Relaxed structures: MoRh6Ga

In MoRh6Ga, every Ga atom was replaced by Al, Si or Sn. Each began in the structure of MoRh6Ga, and the atoms and the lattice relaxed within its symmetry.

MoRh6Ga (P4/mmm), relaxed in N12 (VASP):
{"group": "P4/mmm", "cell": {"a": 5.395, "c": 3.799}, "sites": [["Ga", "1c", 0.5, 0.5, 0], ["Mo", "1a", 0, 0, 0], ["Rh", "2f", 0, 0.5, 0], ["Rh", "4k", 0.2471, 0.2471, 0.5]]}

MoRh6Ga (P4/mmm), relaxed in LDA (VASP):
{"group": "P4/mmm", "cell": {"a": 5.345, "c": 3.761}, "sites": [["Ga", "1c", 0.5, 0.5, 0], ["Mo", "1a", 0, 0, 0], ["Rh", "2f", 0, 0.5, 0], ["Rh", "4k", 0.2472, 0.2472, 0.5]]}

MoRh6Ga (P4/mmm), relaxed in r2SCAN+SOC (our DFT code):
{"group": "P4/mmm", "cell": {"a": 5.405, "c": 3.805}, "sites": [["Ga", "1c", 0.5, 0.5, 0], ["Mo", "1a", 0, 0, 0], ["Rh", "2f", 0, 0.5, 0], ["Rh", "4k", 0.247, 0.247, 0.5]]}

MoRh6Al (P4/mmm), relaxed in PBEsol (our DFT code):
{"group": "P4/mmm", "cell": {"a": 5.366, "c": 3.791}, "sites": [["Al", "1c", 0.5, 0.5, 0], ["Mo", "1a", 0, 0, 0], ["Rh", "2f", 0, 0.5, 0], ["Rh", "4k", 0.2478, 0.2478, 0.5]]}

MoRh6Al (P4/mmm), relaxed in r2SCAN+SOC (our DFT code):
{"group": "P4/mmm", "cell": {"a": 5.39, "c": 3.81}, "sites": [["Al", "1c", 0.5, 0.5, 0], ["Mo", "1a", 0, 0, 0], ["Rh", "2f", 0, 0.5, 0], ["Rh", "4k", 0.248, 0.248, 0.5]]}

MoRh6Al (P4/mmm), relaxed in HSE06 (our DFT code):
{"group": "P4/mmm", "cell": {"a": 5.36, "c": 3.789}, "sites": [["Al", "1c", 0.5, 0.5, 0], ["Mo", "1a", 0, 0, 0], ["Rh", "2f", 0, 0.5, 0], ["Rh", "4k", 0.2475, 0.2475, 0.5]]}

MoRh6Si (P4/mmm), relaxed in PBEsol (our DFT code):
{"group": "P4/mmm", "cell": {"a": 5.337, "c": 3.785}, "sites": [["Mo", "1a", 0, 0, 0], ["Rh", "2f", 0, 0.5, 0], ["Rh", "4k", 0.2492, 0.2492, 0.5], ["Si", "1c", 0.5, 0.5, 0]]}

MoRh6Si (P4/mmm), relaxed in r2SCAN+SOC (our DFT code):
{"group": "P4/mmm", "cell": {"a": 5.359, "c": 3.806}, "sites": [["Mo", "1a", 0, 0, 0], ["Rh", "2f", 0, 0.5, 0], ["Rh", "4k", 0.2495, 0.2495, 0.5], ["Si", "1c", 0.5, 0.5, 0]]}

MoRh6Si (P4/mmm), relaxed in HSE06 (our DFT code):
{"group": "P4/mmm", "cell": {"a": 5.331, "c": 3.783}, "sites": [["Mo", "1a", 0, 0, 0], ["Rh", "2f", 0, 0.5, 0], ["Rh", "4k", 0.2489, 0.2489, 0.5], ["Si", "1c", 0.5, 0.5, 0]]}

MoRh6Sn (P4/mmm), relaxed in PBEsol (our DFT code):
{"group": "P4/mmm", "cell": {"a": 5.467, "c": 3.833}, "sites": [["Mo", "1a", 0, 0, 0], ["Rh", "2f", 0, 0.5, 0], ["Rh", "4k", 0.2406, 0.2406, 0.5], ["Sn", "1c", 0.5, 0.5, 0]]}

MoRh6Sn (P4/mmm), relaxed in N12 (VASP):
{"group": "P4/mmm", "cell": {"a": 5.483, "c": 3.847}, "sites": [["Mo", "1a", 0, 0, 0], ["Rh", "2f", 0, 0.5, 0], ["Rh", "4k", 0.2407, 0.2407, 0.5], ["Sn", "1c", 0.5, 0.5, 0]]}

MoRh6Sn (P4/mmm), relaxed in LDA (VASP):
{"group": "P4/mmm", "cell": {"a": 5.433, "c": 3.811}, "sites": [["Mo", "1a", 0, 0, 0], ["Rh", "2f", 0, 0.5, 0], ["Rh", "4k", 0.2407, 0.2407, 0.5], ["Sn", "1c", 0.5, 0.5, 0]]}

MoRh6Sn (P4/mmm), relaxed in r2SCAN+SOC (our DFT code):
{"group": "P4/mmm", "cell": {"a": 5.494, "c": 3.853}, "sites": [["Mo", "1a", 0, 0, 0], ["Rh", "2f", 0, 0.5, 0], ["Rh", "4k", 0.2406, 0.2406, 0.5], ["Sn", "1c", 0.5, 0.5, 0]]}

MoRh6Sn (P4/mmm), relaxed in HSE06 (our DFT code):
{"group": "P4/mmm", "cell": {"a": 5.466, "c": 3.829}, "sites": [["Mo", "1a", 0, 0, 0], ["Rh", "2f", 0, 0.5, 0], ["Rh", "4k", 0.2399, 0.2399, 0.5], ["Sn", "1c", 0.5, 0.5, 0]]}

MoRh6Sn (P4/mmm), held on the lattice of MoRh6Ga, relaxed in r2SCAN (our DFT code):
{"group": "P4/mmm", "cell": {"a": 5.404, "c": 3.804}, "sites": [["Mo", "1a", 0, 0, 0], ["Rh", "2f", 0, 0.5, 0], ["Rh", "4k", 0.242, 0.242, 0.5], ["Sn", "1c", 0.5, 0.5, 0]]}

MoRh6Sn (P4/mmm), held on the lattice of MoRh6Ga, relaxed in PBEsol (our DFT code):
{"group": "P4/mmm", "cell": {"a": 5.379, "c": 3.785}, "sites": [["Mo", "1a", 0, 0, 0], ["Rh", "2f", 0, 0.5, 0], ["Rh", "4k", 0.2419, 0.2419, 0.5], ["Sn", "1c", 0.5, 0.5, 0]]}

MoRh6Sn (P4/mmm), held on the lattice of MoRh6Ga, relaxed in r2SCAN+SOC (our DFT code):
{"group": "P4/mmm", "cell": {"a": 5.405, "c": 3.805}, "sites": [["Mo", "1a", 0, 0, 0], ["Rh", "2f", 0, 0.5, 0], ["Rh", "4k", 0.242, 0.242, 0.5], ["Sn", "1c", 0.5, 0.5, 0]]}

MoRh6Sn (P4/mmm), held on the lattice of MoRh6Ga, relaxed in HSE06 (our DFT code):
{"group": "P4/mmm", "cell": {"a": 5.378, "c": 3.786}, "sites": [["Mo", "1a", 0, 0, 0], ["Rh", "2f", 0, 0.5, 0], ["Rh", "4k", 0.2415, 0.2415, 0.5], ["Sn", "1c", 0.5, 0.5, 0]]}
